Relaxed structures from a DFT study of interstitial O in amorphous In-Ga oxide (In:Ga = 3:1)

They can include metastable forms and reference structures, such as a clean host or a free molecule. Learned potentials proposed many of the starting structures, and made any amorphous part.

A periodic cell (Ga18In54O109), relaxed in r2SCAN:
181
Lattice="13.2113 0 0 0 13.2113 0 0 0 13.2113" pbc="T T T"
In 5.097 2.669 0.109
In 6.248 7.593 0.177
O 12.344 11.538 0.17
O 1.748 12.067 0.195
O 11.633 1.14 0.413
O 1.021 1.462 0.599
O 3.074 3.612 0.604
O 9.562 3.609 0.633
O 12.157 8.805 0.554
In 8.505 9.976 0.641
In 7.78 0.445 0.749
In 5.423 11.094 0.796
O 7.684 6.088 0.873
O 1.59 6.865 1.04
O 12.188 5.482 1.134
In 0.633 10.492 1.175
In 2.754 0.313 1.274
In 10.858 12.398 1.34
O 5.886 4.063 1.388
In 3.251 8.2 1.385
O 7.316 11.679 1.57
O 5.035 7.014 1.814
Ga 12.876 1.709 1.853
O 10.171 7.155 1.943
O 7.544 8.466 1.855
O 6.61 1.579 2.046
O 4.707 9.677 2.088
O 4.416 12.421 2.137
O 9.279 0.198 2.236
Ga 0.335 6.203 2.182
O 9.802 10.575 2.25
Ga 2.644 3.397 2.34
In 10.694 4.568 2.281
Ga 5.068 5.329 2.472
Ga 8.442 6.73 2.458
O 2.082 9.835 2.512
In 11.171 8.972 2.571
O 3.628 1.787 2.746
O 12.203 0.173 2.807
O 11.656 2.771 2.802
In 7.28 3.353 2.993
O 12.696 10.414 3.037
O 1.094 2.549 3.066
O 3.408 4.864 3.098
O 8.806 4.865 3.1
O 12.806 7.644 3.131
O 1.817 12.681 3.209
Ga 8.533 11.821 3.297
In 6.204 8.948 3.394
In 5.425 0.572 3.476
In 3.427 11.084 3.602
O 0.77 5.207 3.675
O 2.907 7.52 3.671
O 6.174 4.913 3.905
In 10.617 1.094 4.054
In 0.914 9.024 4.12
O 8.193 7.302 4.226
In 13.192 12.091 4.169
In 2.336 1.185 4.344
O 8.844 2.358 4.257
O 11.273 5.02 4.385
O 7.147 12.749 4.353
O 7.93 10.105 4.461
O 9.9 12.298 4.477
In 12.993 3.548 4.564
O 2.965 8.684 4.582
O 10.771 8.646 4.658
O 6.003 2.193 4.815
In 2.469 5.747 4.83
O 5.605 7.61 4.82
O 5.09 10.444 4.759
In 11.931 6.901 4.981
O 3.933 13.175 5.013
Ga 9.008 8.697 5.111
O 1.266 10.813 5.296
In 9.728 3.947 5.429
In 6.886 6.138 5.467
O 11.427 2.515 5.582
O 3.106 3.804 5.587
O 0.655 7.472 5.592
In 7.714 1.22 5.739
O 12.136 13.012 5.672
O 1.129 1.94 5.803
Ga 4.869 3.245 5.815
In 6.776 11.192 5.932
In 4.474 8.7 6.073
O 0.56 4.458 6.524
O 8.72 5.54 6.488
In 10.323 12.05 6.469
O 5.866 4.564 6.605
O 3.287 6.667 6.623
O 9.429 0.637 6.803
O 11.371 6.349 6.946
O 8.5 2.903 6.989
O 8.949 8.398 6.952
O 6.362 13.096 6.969
In 4.288 0.102 7.111
In 12.728 1.236 7.058
Ga 1.986 3.242 7.1
O 4.201 2.144 7.243
O 5.826 9.831 7.347
In 1.635 7.821 7.383
In 1.367 10.955 7.357
O 3.1 9.316 7.494
O 8.386 11.269 7.465
O 6.282 6.932 7.603
Ga 12.702 5.337 7.72
Ga 9.736 6.853 7.695
O 11.305 10.901 7.81
O 3.175 11.836 7.896
In 4.589 5.67 7.967
In 7.656 4.46 8.109
O 0.381 9.304 8.189
O 0.446 12.713 8.213
Ga 9.604 1.837 8.279
O 1.044 2.154 8.417
O 2.978 4.236 8.49
Ga 6.541 8.499 8.455
O 11.426 1.83 8.559
In 9.616 9.838 8.56
O 0.622 6.491 8.676
Ga 4.119 10.376 8.786
In 7.226 12.629 8.853
O 11.907 4.53 9.115
O 5.891 4.306 9.198
O 8.884 5.958 9.151
O 10.53 7.949 9.197
In 4.412 2.689 9.327
Ga 1.575 0.442 9.527
O 8.812 0.652 9.517
O 5.335 11.677 9.495
O 8.831 3.241 9.557
O 7.874 9.04 9.629
In 12.394 11.479 9.616
O 3.377 0.853 9.7
O 6.051 1.292 9.733
In 12.61 8.081 9.693
O 5.232 8.873 9.761
In 12.793 2.807 10.01
O 4.097 6.335 9.989
In 2.059 5.49 10.053
O 3.006 9.77 10.197
In 10.235 4.618 10.303
O 10.331 10.736 10.322
O 1.178 12.131 10.642
In 8.749 7.464 10.789
Ga 3.703 8.082 10.829
In 7.642 2.025 10.913
O 1.91 7.375 10.902
O 12.839 9.77 10.909
In 6.334 10.325 10.897
O 7.587 11.967 10.857
O 11.694 13.007 10.906
O 0.853 1.452 11.014
In 4.856 0.108 11.128
O 1.073 4.071 11.066
In 5.63 5.173 11.078
In 9.629 12.6 11.079
O 11.228 3.15 11.419
O 4.288 3.517 11.358
O 6.836 6.8 11.494
O 12.278 6.983 11.524
In 2.445 10.918 11.766
O 9.589 5.762 11.949
O 7.135 3.841 11.98
O 4.573 11.47 12.146
In 2.164 2.703 12.197
In 11.197 10.048 12.179
In 0.045 0.003 12.339
O 9.059 1.173 12.351
O 6.34 1.065 12.489
In 0.712 7.739 12.548
O 9.596 8.568 12.453
O 4.287 7.992 12.591
O 3.648 1.131 12.706
Ga 10.473 2.311 12.831
O 6.679 9.673 12.824
O 9.681 11.516 12.943
Ga 8.323 4.771 13.029
O 1.881 9.367 13.087
In 10.975 6.94 13.188

A periodic cell (Ga18In54O109), relaxed in HSE06:
181
Lattice="13.2113 0 0 0 13.2113 0 0 0 13.2113" pbc="T T T"
In 5.058 2.707 0.058
In 6.244 7.602 0.17
O 12.351 11.54 0.185
O 1.761 12.048 0.226
O 11.629 1.136 0.415
O 1.015 1.436 0.605
O 3.032 3.613 0.593
O 9.585 3.621 0.601
O 12.15 8.823 0.555
In 8.508 9.974 0.642
In 7.766 0.469 0.768
In 5.439 11.091 0.792
O 7.674 6.091 0.859
O 1.587 6.874 1.054
O 12.179 5.513 1.155
In 0.631 10.479 1.181
In 2.763 0.305 1.271
In 10.855 12.394 1.331
O 5.874 4.021 1.381
In 3.255 8.193 1.382
O 7.32 11.694 1.548
O 5.004 6.981 1.765
O 7.519 8.474 1.844
Ga 12.873 1.69 1.857
O 10.152 7.205 1.91
O 6.662 1.571 2.119
O 4.718 9.673 2.081
O 4.429 12.421 2.135
O 9.289 0.193 2.229
Ga 0.334 6.216 2.203
Ga 2.643 3.377 2.334
In 10.706 4.551 2.267
O 9.796 10.583 2.255
Ga 5.076 5.31 2.445
Ga 8.444 6.728 2.44
O 2.083 9.814 2.519
In 11.174 8.98 2.569
O 3.609 1.764 2.733
O 12.196 0.167 2.818
O 11.662 2.769 2.791
In 7.295 3.366 2.993
O 8.826 4.865 3.044
O 12.705 10.414 3.038
O 1.09 2.544 3.07
O 3.44 4.813 3.111
O 12.806 7.651 3.143
O 1.824 12.661 3.237
Ga 8.544 11.839 3.298
In 6.218 8.968 3.4
In 5.427 0.582 3.489
In 3.443 11.071 3.549
O 0.791 5.205 3.685
O 2.925 7.502 3.693
O 6.22 4.949 3.859
In 10.611 1.106 4.03
In 0.905 9.031 4.137
O 8.188 7.297 4.208
In 13.187 12.084 4.179
In 2.326 1.177 4.34
O 8.853 2.375 4.268
O 11.276 5.017 4.384
O 7.148 12.744 4.362
O 7.924 10.102 4.465
O 9.894 12.331 4.492
In 12.996 3.552 4.565
O 2.946 8.641 4.583
O 10.758 8.629 4.639
O 5.072 10.461 4.748
O 6.008 2.194 4.84
In 2.511 5.717 4.817
O 5.628 7.649 4.835
O 3.942 0.012 5.014
In 11.919 6.903 4.985
Ga 9.002 8.685 5.101
O 1.218 10.797 5.326
In 9.75 3.938 5.446
In 6.879 6.144 5.455
O 11.434 2.5 5.554
O 3.111 3.784 5.618
O 0.612 7.505 5.605
In 7.72 1.221 5.733
O 12.154 12.989 5.7
O 1.131 1.934 5.803
Ga 4.867 3.214 5.86
In 6.785 11.19 5.934
In 4.461 8.733 6.054
O 0.534 4.439 6.545
O 8.71 5.533 6.47
In 10.32 12.069 6.477
O 5.854 4.577 6.58
O 3.266 6.647 6.617
O 9.396 0.628 6.828
O 11.36 6.327 6.942
O 8.966 8.395 6.939
O 8.519 2.908 6.989
O 6.364 13.082 6.975
In 4.298 0.085 7.09
In 12.74 1.227 7.058
Ga 1.966 3.248 7.111
O 4.235 2.116 7.281
O 5.832 9.826 7.322
In 1.63 7.819 7.366
In 1.361 10.954 7.371
O 3.109 9.301 7.502
O 8.382 11.267 7.469
O 6.277 6.928 7.603
Ga 12.698 5.348 7.737
Ga 9.735 6.854 7.692
O 11.282 10.917 7.818
O 3.177 11.833 7.883
In 4.587 5.671 7.95
In 7.663 4.461 8.09
O 0.399 9.298 8.193
Ga 9.598 1.832 8.29
O 0.45 12.697 8.25
O 1.037 2.142 8.419
Ga 6.528 8.499 8.442
O 11.427 1.834 8.538
O 2.985 4.229 8.493
In 9.607 9.839 8.557
O 0.627 6.503 8.681
Ga 4.108 10.377 8.797
In 7.224 12.627 8.856
O 11.905 4.539 9.131
O 8.891 5.953 9.142
O 5.898 4.301 9.166
O 10.532 7.954 9.186
In 4.414 2.685 9.342
O 8.8 0.652 9.533
O 5.333 11.672 9.5
Ga 1.57 0.441 9.559
O 8.825 3.236 9.551
O 7.87 9.022 9.612
In 12.363 11.494 9.614
In 12.602 8.101 9.685
O 3.362 0.872 9.753
O 6.045 1.291 9.769
O 5.233 8.887 9.754
In 12.786 2.812 9.998
In 2.078 5.487 10.048
O 4.113 6.335 9.974
O 3.016 9.774 10.22
In 10.221 4.604 10.297
O 10.303 10.736 10.319
O 1.187 12.143 10.689
In 8.751 7.468 10.781
Ga 3.713 8.08 10.832
O 7.579 11.96 10.847
In 7.641 2.027 10.923
O 1.942 7.344 10.93
O 12.806 9.797 10.875
In 6.336 10.324 10.89
O 11.674 12.982 10.926
O 0.81 1.453 11.022
O 1.098 4.054 11.039
In 5.669 5.18 11.034
In 4.854 0.119 11.146
In 9.609 12.586 11.087
O 11.214 3.132 11.397
O 4.322 3.55 11.352
O 6.842 6.807 11.494
O 12.295 7.028 11.534
In 2.454 10.919 11.786
O 7.174 3.867 11.945
O 9.61 5.778 11.931
In 2.119 2.684 12.211
In 11.198 10.054 12.172
O 4.573 11.496 12.165
In 0.039 13.194 12.341
O 9.045 1.163 12.362
O 9.599 8.575 12.436
O 6.327 1.1 12.519
In 0.734 7.722 12.553
O 4.298 8.036 12.59
O 3.631 1.152 12.708
Ga 10.472 2.299 12.817
O 6.689 9.684 12.813
O 9.695 11.496 12.943
Ga 8.344 4.79 13.015
O 1.863 9.366 13.086
In 10.98 6.968 13.184

A periodic cell (Ga18In54O109, charge -1, net moment 1 μB), relaxed in r2SCAN:
181
Lattice="13.2113 0 0 0 13.2113 0 0 0 13.2113" pbc="T T T"
O 12.384 11.558 0.019
In 5.152 2.646 0.122
In 6.253 7.589 0.186
O 1.766 12.106 0.253
O 11.686 1.178 0.399
O 12.152 8.79 0.527
O 1.063 1.508 0.621
O 3.14 3.598 0.633
In 8.489 9.996 0.621
O 9.578 3.646 0.651
In 7.837 0.432 0.774
In 5.407 11.1 0.835
O 7.685 6.075 0.901
O 1.599 6.896 1.039
O 12.205 5.572 1.136
In 0.643 10.527 1.184
In 2.773 0.342 1.31
O 5.907 4.05 1.413
In 3.256 8.204 1.393
In 10.976 12.252 1.442
O 7.295 11.696 1.567
Ga 12.884 1.778 1.849
O 5.037 7.009 1.832
O 7.525 8.464 1.833
O 10.159 7.157 1.957
O 6.633 1.572 2.056
O 4.674 9.656 2.082
O 9.353 0.141 2.223
Ga 0.332 6.294 2.198
O 4.399 12.428 2.188
In 10.705 4.664 2.283
O 9.712 10.507 2.259
Ga 2.663 3.371 2.36
Ga 5.075 5.325 2.474
Ga 8.418 6.754 2.484
In 11.198 8.99 2.57
O 2.031 9.902 2.632
O 12.366 10.774 2.636
O 12.205 0.299 2.825
O 3.622 1.752 2.784
O 11.679 2.875 2.78
In 7.284 3.369 3.017
O 1.11 2.572 3.098
O 3.457 4.796 3.147
O 8.827 4.91 3.168
O 12.911 7.789 3.176
Ga 8.581 11.8 3.312
In 6.206 8.925 3.396
O 1.766 12.657 3.406
In 5.452 0.568 3.513
O 2.811 7.504 3.637
O 0.777 5.249 3.651
In 3.436 11.175 3.731
O 6.218 4.984 3.89
In 10.623 1.135 4.079
In 13.033 12.081 4.131
O 8.845 2.382 4.247
O 7.984 7.417 4.223
In 1.176 8.964 4.303
In 2.341 1.204 4.427
O 11.302 5.12 4.371
O 7.213 12.797 4.364
O 8.006 10.154 4.469
O 9.97 12.284 4.472
In 12.972 3.595 4.551
O 10.73 8.576 4.604
O 5.277 10.492 4.637
O 6.022 2.231 4.8
In 2.48 5.689 4.828
O 5.306 7.634 4.789
In 12.014 6.968 5.011
Ga 9.001 8.712 5.108
O 3.957 13.186 5.096
In 9.701 4.045 5.372
O 2.674 9.997 5.43
O 0.11 10.493 5.388
In 6.741 6.222 5.496
O 11.382 2.622 5.575
O 3.086 3.681 5.575
O 0.758 7.377 5.666
O 12.085 13.164 5.653
In 7.718 1.262 5.755
O 1.085 1.963 5.836
Ga 4.859 3.196 5.859
In 6.87 11.234 5.928
In 4.409 8.985 6.032
O 8.681 5.609 6.447
O 0.549 4.461 6.527
In 10.381 12.083 6.48
O 5.816 4.578 6.595
O 3.243 6.521 6.574
O 9.428 0.663 6.81
O 11.385 6.365 6.948
O 8.991 8.434 6.94
O 8.492 2.952 6.98
O 6.363 13.098 6.989
In 12.704 1.293 7.081
Ga 1.954 3.255 7.111
In 1.229 10.943 7.077
In 4.269 0.007 7.276
O 4.277 2.079 7.27
O 5.959 9.838 7.269
In 1.764 7.792 7.455
O 8.459 11.315 7.482
O 6.338 6.906 7.637
Ga 12.713 5.358 7.726
Ga 9.745 6.882 7.675
O 11.352 10.929 7.839
O 3.136 11.578 7.763
O 3.535 8.78 7.896
In 4.573 5.722 7.971
In 7.644 4.52 8.082
O 0.554 9.309 8.218
O 0.493 12.718 8.154
Ga 9.59 1.881 8.274
O 1.033 2.173 8.449
Ga 6.516 8.521 8.447
O 2.978 4.216 8.501
O 11.41 1.9 8.568
In 9.649 9.862 8.566
O 0.647 6.486 8.696
In 7.261 12.633 8.847
Ga 4.053 10.312 8.877
O 11.941 4.56 9.142
O 8.912 5.979 9.134
O 5.894 4.315 9.189
O 10.564 7.974 9.176
In 4.425 2.685 9.31
Ga 1.574 0.441 9.501
O 8.823 0.682 9.528
O 5.302 11.677 9.459
O 3.413 0.748 9.55
O 8.813 3.275 9.556
O 7.9 9.045 9.6
In 12.457 11.496 9.614
In 12.646 8.091 9.661
O 6.055 1.294 9.757
O 5.306 8.874 9.857
In 12.803 2.823 10.044
O 4.11 6.317 10.013
In 2.063 5.483 10.075
In 10.243 4.63 10.291
O 3.033 9.766 10.333
O 10.351 10.772 10.332
O 1.19 12.154 10.652
In 8.742 7.475 10.771
O 7.605 11.985 10.844
O 11.723 13.088 10.823
In 7.661 2.031 10.921
O 1.933 7.364 10.932
Ga 3.732 8.065 10.855
O 12.858 9.764 10.886
In 6.357 10.353 10.907
O 0.919 1.471 11.012
In 4.881 0.111 11.132
O 1.077 4.086 11.12
In 5.637 5.157 11.077
In 9.674 12.634 11.098
O 4.29 3.486 11.347
O 11.229 3.174 11.432
O 6.86 6.767 11.518
O 12.286 7.003 11.506
In 2.453 10.973 11.825
O 9.587 5.771 11.94
O 7.126 3.831 12.009
In 2.201 2.724 12.224
In 11.207 10.051 12.156
O 4.591 11.499 12.17
In 0.028 0.065 12.327
O 9.085 1.199 12.361
O 9.586 8.578 12.432
O 6.377 1.052 12.503
In 0.708 7.782 12.54
O 4.292 7.939 12.617
O 3.671 1.123 12.699
O 6.664 9.68 12.829
Ga 10.493 2.336 12.861
Ga 8.328 4.786 13.029
O 9.711 11.531 12.967
O 1.898 9.395 13.136
In 10.968 6.968 13.169

A periodic cell (Ga18In54O109, charge -1, net moment 1 μB), relaxed in HSE06:
181
Lattice="13.2113 0 0 0 13.2113 0 0 0 13.2113" pbc="T T T"
O 12.387 11.561 0.039
In 5.114 2.696 0.059
In 6.241 7.595 0.19
O 1.782 12.095 0.272
O 11.688 1.186 0.396
O 12.138 8.802 0.522
O 1.061 1.489 0.635
O 3.097 3.599 0.631
O 9.597 3.658 0.62
In 8.487 9.991 0.625
In 7.819 0.449 0.797
In 5.409 11.088 0.844
O 7.669 6.07 0.896
O 1.588 6.91 1.04
O 12.191 5.593 1.148
In 0.648 10.532 1.194
In 2.795 0.339 1.289
O 5.886 3.997 1.422
In 3.259 8.206 1.361
In 10.969 12.234 1.444
O 7.29 11.702 1.549
O 4.98 6.953 1.761
O 7.498 8.463 1.832
Ga 12.877 1.761 1.853
O 10.143 7.185 1.928
O 6.684 1.552 2.135
O 4.69 9.633 2.079
O 9.356 0.121 2.215
Ga 0.328 6.303 2.204
O 4.396 12.416 2.198
In 10.711 4.647 2.27
O 9.705 10.504 2.263
Ga 2.66 3.35 2.363
Ga 5.071 5.301 2.458
Ga 8.419 6.744 2.472
In 11.198 8.987 2.561
O 2.035 9.884 2.626
O 12.372 10.765 2.646
O 12.187 0.291 2.832
O 3.6 1.726 2.776
O 11.688 2.875 2.771
In 7.288 3.37 3.025
O 1.105 2.565 3.113
O 8.841 4.893 3.131
O 3.472 4.753 3.171
O 12.904 7.788 3.18
Ga 8.589 11.813 3.318
In 6.235 8.966 3.416
O 1.753 12.629 3.445
In 5.452 0.563 3.527
O 0.787 5.246 3.65
O 2.755 7.453 3.602
In 3.428 11.159 3.722
O 6.245 5.006 3.857
In 10.625 1.138 4.081
In 13.017 12.077 4.142
O 8.022 7.4 4.213
O 8.857 2.386 4.262
In 1.163 8.966 4.3
In 2.321 1.183 4.417
O 11.302 5.12 4.365
O 7.218 12.791 4.38
In 12.965 3.602 4.541
O 8.009 10.146 4.477
O 9.965 12.303 4.49
O 10.74 8.574 4.592
O 5.284 10.521 4.637
O 6.023 2.223 4.825
In 2.487 5.649 4.835
O 5.369 7.676 4.805
In 12.007 6.968 5.011
O 3.959 0.001 5.088
Ga 9.014 8.7 5.1
In 9.715 4.038 5.377
O 2.698 9.956 5.394
O 0.154 10.514 5.399
In 6.751 6.228 5.48
O 11.392 2.618 5.553
O 3.095 3.675 5.612
O 0.738 7.393 5.667
O 12.085 13.158 5.671
In 7.725 1.264 5.753
O 1.107 1.942 5.854
Ga 4.864 3.181 5.889
In 6.886 11.235 5.935
In 4.434 9.002 6.03
O 8.681 5.596 6.439
O 0.539 4.448 6.537
In 10.369 12.1 6.494
O 5.816 4.59 6.575
O 3.233 6.509 6.565
O 9.403 0.658 6.832
O 11.384 6.349 6.94
O 9.013 8.431 6.929
O 8.508 2.953 6.982
O 6.367 13.087 7
In 12.719 1.285 7.085
Ga 1.945 3.252 7.122
In 1.233 10.944 7.101
In 4.281 0.003 7.232
O 4.306 2.061 7.3
O 5.965 9.848 7.269
In 1.769 7.79 7.435
O 8.456 11.313 7.493
O 6.327 6.912 7.63
Ga 12.718 5.366 7.734
Ga 9.755 6.885 7.676
O 3.145 11.593 7.742
O 11.332 10.949 7.85
O 3.527 8.799 7.874
In 4.577 5.718 7.952
In 7.655 4.518 8.067
O 0.569 9.299 8.205
O 0.496 12.707 8.186
Ga 9.586 1.875 8.287
Ga 6.51 8.523 8.443
O 1.025 2.168 8.458
O 2.987 4.211 8.506
O 11.412 1.899 8.551
In 9.645 9.859 8.568
O 0.656 6.496 8.695
Ga 4.052 10.32 8.872
In 7.254 12.631 8.855
O 11.937 4.569 9.147
O 8.918 5.978 9.129
O 5.902 4.314 9.162
O 10.578 7.98 9.157
In 4.426 2.683 9.326
Ga 1.568 0.449 9.533
O 8.808 0.681 9.544
O 5.295 11.678 9.473
O 3.398 0.775 9.608
O 8.81 3.271 9.554
In 12.644 8.11 9.648
O 7.902 9.023 9.588
In 12.425 11.519 9.617
O 6.048 1.299 9.795
O 5.305 8.89 9.85
In 12.796 2.836 10.032
O 4.121 6.324 9.993
In 2.082 5.487 10.069
In 10.232 4.624 10.283
O 3.039 9.782 10.335
O 10.323 10.77 10.333
O 1.184 12.171 10.69
In 8.733 7.477 10.772
Ga 3.734 8.074 10.847
O 12.826 9.792 10.848
O 7.591 11.975 10.838
O 11.693 13.066 10.846
In 7.661 2.033 10.934
In 6.339 10.358 10.914
O 0.872 1.479 11.026
In 5.668 5.17 11.034
O 1.957 7.346 10.952
In 4.874 0.122 11.148
O 1.099 4.08 11.094
In 9.647 12.616 11.11
O 4.316 3.527 11.346
O 11.215 3.163 11.409
O 6.857 6.774 11.526
O 12.297 7.044 11.508
In 2.451 10.976 11.83
O 9.599 5.784 11.924
O 7.15 3.855 11.982
In 11.206 10.054 12.149
In 2.152 2.717 12.242
O 4.587 11.523 12.194
In 0.008 0.056 12.33
O 9.071 1.188 12.374
O 9.586 8.58 12.419
O 6.363 1.088 12.535
In 0.718 7.775 12.54
O 4.302 8.005 12.604
O 3.655 1.153 12.689
Ga 10.49 2.327 12.845
O 6.672 9.686 12.825
Ga 8.342 4.802 13.017
O 9.723 11.504 12.969
O 1.871 9.403 13.126
In 10.97 6.988 13.161

A periodic cell (Ga18In54O109, charge -2), relaxed in r2SCAN:
181
Lattice="13.2113 0 0 0 13.2113 0 0 0 13.2113" pbc="T T T"
O 12.37 11.566 0.003
In 5.147 2.641 0.123
In 6.229 7.587 0.199
O 1.747 12.126 0.235
O 11.685 1.177 0.399
O 12.146 8.803 0.524
O 1.06 1.521 0.614
O 3.145 3.598 0.623
O 9.581 3.642 0.646
In 8.478 9.99 0.622
In 7.836 0.413 0.763
In 5.384 11.082 0.842
O 7.684 6.074 0.902
O 1.585 6.855 0.987
O 12.214 5.576 1.141
In 0.628 10.531 1.171
In 2.759 0.341 1.32
O 5.935 4.04 1.403
In 10.971 12.25 1.443
In 3.216 8.131 1.564
O 7.279 11.689 1.561
O 7.526 8.464 1.839
Ga 12.886 1.782 1.851
O 5.091 7.016 1.903
O 10.165 7.162 1.948
O 6.643 1.559 2.053
O 4.661 9.639 2.08
O 9.345 0.133 2.219
Ga 0.355 6.312 2.209
O 4.392 12.43 2.189
In 10.725 4.668 2.283
O 9.693 10.502 2.261
Ga 2.664 3.388 2.352
Ga 5.126 5.31 2.481
Ga 8.433 6.751 2.475
In 11.194 8.997 2.576
O 2.002 10.012 2.648
O 12.335 10.8 2.611
O 12.208 0.302 2.824
O 3.636 1.768 2.773
O 11.683 2.874 2.784
In 7.311 3.347 3.012
O 1.118 2.577 3.086
O 3.49 4.804 3.114
O 8.842 4.884 3.153
O 12.88 7.788 3.172
Ga 8.569 11.79 3.314
In 6.18 8.895 3.39
O 1.766 12.709 3.399
In 5.454 0.564 3.507
O 0.79 5.233 3.638
O 2.729 7.588 3.617
In 3.422 11.196 3.754
O 6.244 4.947 3.909
In 10.638 1.127 4.086
In 13.053 12.07 4.117
O 8.072 7.365 4.22
O 8.853 2.363 4.258
In 1.225 8.922 4.282
In 2.356 1.239 4.423
O 11.303 5.128 4.38
O 7.203 12.783 4.367
O 7.992 10.141 4.474
O 9.961 12.282 4.468
In 12.989 3.615 4.556
O 10.738 8.617 4.622
O 5.256 10.481 4.636
In 2.53 5.826 4.721
O 6.02 2.218 4.804
O 5.474 7.659 4.895
In 12.003 6.99 5.015
Ga 9 8.708 5.105
O 3.953 13.188 5.092
In 9.716 4.032 5.373
O 0.109 10.478 5.364
In 6.808 6.198 5.507
O 2.665 10.036 5.471
O 11.393 2.62 5.571
O 3.088 3.725 5.551
O 12.088 13.161 5.64
O 0.726 7.376 5.699
In 7.714 1.247 5.759
O 1.094 1.976 5.83
Ga 4.853 3.216 5.838
In 6.842 11.205 5.931
In 4.371 8.939 6.01
O 0.515 4.439 6.546
O 8.704 5.586 6.466
In 10.383 12.073 6.469
O 5.827 4.573 6.601
O 3.264 6.554 6.551
O 9.432 0.654 6.807
O 8.98 8.425 6.942
O 8.487 2.941 6.987
O 11.376 6.372 6.954
O 6.354 13.087 6.989
In 12.712 1.296 7.069
Ga 1.959 3.283 7.088
In 1.239 10.933 7.051
In 4.261 0.013 7.267
O 4.265 2.087 7.253
O 5.92 9.828 7.289
In 1.756 7.79 7.459
O 8.446 11.307 7.478
Ga 12.703 5.364 7.728
O 6.38 6.864 7.699
Ga 9.746 6.884 7.69
O 11.342 10.925 7.837
O 3.128 11.598 7.793
O 3.522 8.78 7.903
In 4.576 5.73 7.956
In 7.644 4.518 8.096
O 0.49 12.716 8.139
O 0.553 9.322 8.226
Ga 9.591 1.876 8.27
O 1.042 2.172 8.44
O 2.98 4.229 8.488
Ga 6.509 8.509 8.452
O 11.413 1.901 8.556
In 9.64 9.86 8.566
O 0.641 6.484 8.698
In 7.255 12.626 8.846
Ga 4.058 10.307 8.87
O 11.936 4.564 9.148
O 8.921 5.976 9.149
O 5.893 4.301 9.196
O 10.565 7.981 9.179
In 4.423 2.688 9.298
Ga 1.574 0.439 9.488
O 8.82 0.678 9.523
O 5.306 11.673 9.47
O 3.413 0.757 9.553
O 8.82 3.272 9.561
O 7.898 9.045 9.603
In 12.466 11.491 9.602
In 12.65 8.096 9.662
O 6.053 1.289 9.752
O 5.31 8.859 9.872
In 12.809 2.823 10.029
O 4.111 6.311 10.011
In 2.067 5.489 10.07
In 10.246 4.629 10.302
O 3.057 9.768 10.35
O 10.35 10.771 10.329
O 1.194 12.152 10.638
In 8.734 7.474 10.781
O 7.609 11.98 10.845
O 11.725 13.087 10.809
In 7.658 2.03 10.917
O 1.931 7.38 10.902
Ga 3.74 8.058 10.88
O 12.857 9.771 10.886
In 6.354 10.351 10.909
O 0.919 1.469 11.003
In 4.874 0.11 11.131
O 1.084 4.084 11.107
In 5.632 5.159 11.077
In 9.677 12.632 11.094
O 4.29 3.478 11.343
O 11.237 3.165 11.429
O 6.861 6.761 11.53
O 12.294 7.01 11.504
In 2.445 10.966 11.831
O 9.594 5.772 11.949
O 7.132 3.834 12.001
In 2.202 2.721 12.218
In 11.202 10.05 12.154
O 4.587 11.502 12.176
In 0.027 0.067 12.319
O 9.085 1.195 12.354
O 9.584 8.579 12.433
O 6.376 1.053 12.498
In 0.729 7.787 12.532
O 4.269 7.867 12.647
O 3.669 1.119 12.703
O 6.651 9.67 12.83
Ga 10.493 2.333 12.858
Ga 8.329 4.786 13.031
O 9.697 11.532 12.968
In 10.987 6.97 13.172
O 1.897 9.398 13.153
